Relaxed crystal structures

HfReSi2 (Pbam), relaxed in r2SCAN:
{"group": "Pbam", "cell": {"a": 9.139, "b": 10.022, "c": 8.066}, "sites": [["Hf", "4g", 0.1704, 0.1792, 0], ["Hf", "8i", 0.1751, 0.4513, 0.2472], ["Re", "4e", 0, 0, 0.2443], ["Re", "8i", 0.0852, 0.7382, 0.2494], ["Si", "4g", 0.0342, 0.6145, 0], ["Si", "4g", 0.1309, 0.8978, 0], ["Si", "4h", 0.0351, 0.6148, 0.5], ["Si", "4h", 0.1227, 0.9047, 0.5], ["Si", "8i", 0.166, 0.1807, 0.3542]]}

ReGa2Ge (P42/mnm), relaxed in r2SCAN:
{"group": "P4_2/mnm", "cell": {"a": 6.396, "c": 7.174}, "sites": [["Re", "4f", 0.3365, 0.3365, 0], ["Ge", "4c", 0, 0.5, 0], ["Ga", "8j", 0.1553, 0.1553, 0.2655]]}

ReGa2Ge (P42nm), relaxed in r2SCAN:
{"group": "P4_2nm", "cell": {"a": 6.572, "c": 6.745}, "sites": [["Re", "4c", 0.3399, 0.3399, 0], ["Ga", "4b", 0, 0.5, -0.006], ["Ge", "4c", 0.1561, 0.1561, 0.2696], ["Ga", "4c", 0.1542, 0.1542, 0.7355]]}

ReRh2Ir (P3m1), relaxed in r2SCAN:
{"group": "P3m1", "cell": {"a": 2.732, "c": 8.723}, "sites": [["Rh", "1b", "1/3", "2/3", 0], ["Re", "1c", "2/3", "1/3", 0.2417], ["Ir", "1b", "1/3", "2/3", 0.4852], ["Rh", "1c", "2/3", "1/3", 0.7422]]}

ReRh2Ir (Cmcm), relaxed in r2SCAN:
{"group": "Cmcm", "cell": {"a": 5.44, "b": 9.477, "c": 4.339}, "sites": [["Re", "4c", 0, 0.3322, 0.25], ["Ir", "4c", 0, 0.83, 0.25], ["Rh", "8g", 0.2528, 0.0816, 0.25]]}

ReRh2Ir (I4/mmm), relaxed in r2SCAN:
{"group": "I4/mmm", "cell": {"a": 3.805, "c": 7.737}, "sites": [["Re", "2a", 0, 0, 0], ["Ir", "2b", 0, 0, 0.5], ["Rh", "4d", 0, 0.5, 0.25]]}

ReRh2Ir (P63/mmc), relaxed in r2SCAN:
{"group": "P6_3/mmc", "cell": {"a": 2.725, "c": 17.472}, "sites": [["Ir", "2a", 0, 0, 0], ["Re", "2b", 0, 0, 0.25], ["Rh", "4f", "1/3", "2/3", 0.1281]]}

ReIrPt2 (P63/mmc), relaxed in r2SCAN:
{"group": "P6_3/mmc", "cell": {"a": 2.766, "c": 17.873}, "sites": [["Ir", "2a", 0, 0, 0], ["Re", "2d", "1/3", "2/3", 0.75], ["Pt", "4f", "1/3", "2/3", 0.1282]]}

RePt3 (P63/mmc), relaxed in r2SCAN:
{"group": "P6_3/mmc", "cell": {"a": 2.786, "c": 17.973}, "sites": [["Pt", "2a", 0, 0, 0], ["Re", "2d", "1/3", "2/3", 0.75], ["Pt", "4f", "1/3", "2/3", 0.1305]]}

ReRh2Ir (P4mm), relaxed in r2SCAN:
{"group": "P4mm", "cell": {"a": 2.704, "c": 7.692}, "sites": [["Re", "1a", 0, 0, 0], ["Ir", "1b", 0.5, 0.5, 0.2467], ["Rh", "1a", 0, 0, 0.4999], ["Rh", "1b", 0.5, 0.5, 0.7552]]}

ReRh2Pt (P4mm), relaxed in r2SCAN:
{"group": "P4mm", "cell": {"a": 2.704, "c": 7.824}, "sites": [["Re", "1a", 0, 0, 0], ["Pt", "1b", 0.5, 0.5, 0.2513], ["Rh", "1a", 0, 0, 0.5114], ["Rh", "1b", 0.5, 0.5, 0.7622]]}

ReRh2Pt (P4mm), relaxed in r2SCAN:
{"group": "P4mm", "cell": {"a": 2.708, "c": 15.608}, "sites": [["Re", "1a", 0, 0, 0], ["Pt", "1b", 0.5, 0.5, 0.1268], ["Rh", "1a", 0, 0, 0.2573], ["Rh", "1b", 0.5, 0.5, 0.3815], ["Re", "1a", 0, 0, 0.5032], ["Rh", "1b", 0.5, 0.5, 0.6204], ["Pt", "1a", 0, 0, 0.7519], ["Rh", "1b", 0.5, 0.5, 0.8837]]}

ReRh2Pt (P4mm), relaxed in PBEsol:
{"group": "P4mm", "cell": {"a": 2.7, "c": 15.472}, "sites": [["Re", "1a", 0, 0, 0], ["Pt", "1b", 0.5, 0.5, 0.127], ["Rh", "1a", 0, 0, 0.257], ["Rh", "1b", 0.5, 0.5, 0.3806], ["Re", "1a", 0, 0, 0.5029], ["Rh", "1b", 0.5, 0.5, 0.6206], ["Pt", "1a", 0, 0, 0.7518], ["Rh", "1b", 0.5, 0.5, 0.883]]}

ReRh2Pt (P4/mmm), relaxed in r2SCAN:
{"group": "P4/mmm", "cell": {"a": 2.714, "c": 7.773}, "sites": [["Re", "1a", 0, 0, 0], ["Pt", "1b", 0, 0, 0.5], ["Rh", "2h", 0.5, 0.5, 0.2371]]}

ReRh2Pt (Pmma), relaxed in r2SCAN:
{"group": "Pmma", "cell": {"a": 4.366, "b": 2.724, "c": 9.619}, "sites": [["Re", "2f", 0.25, 0.5, 0.9201], ["Rh", "2e", 0.25, 0, 0.1595], ["Pt", "2f", 0.25, 0.5, 0.4159], ["Rh", "2e", 0.25, 0, 0.6771]]}
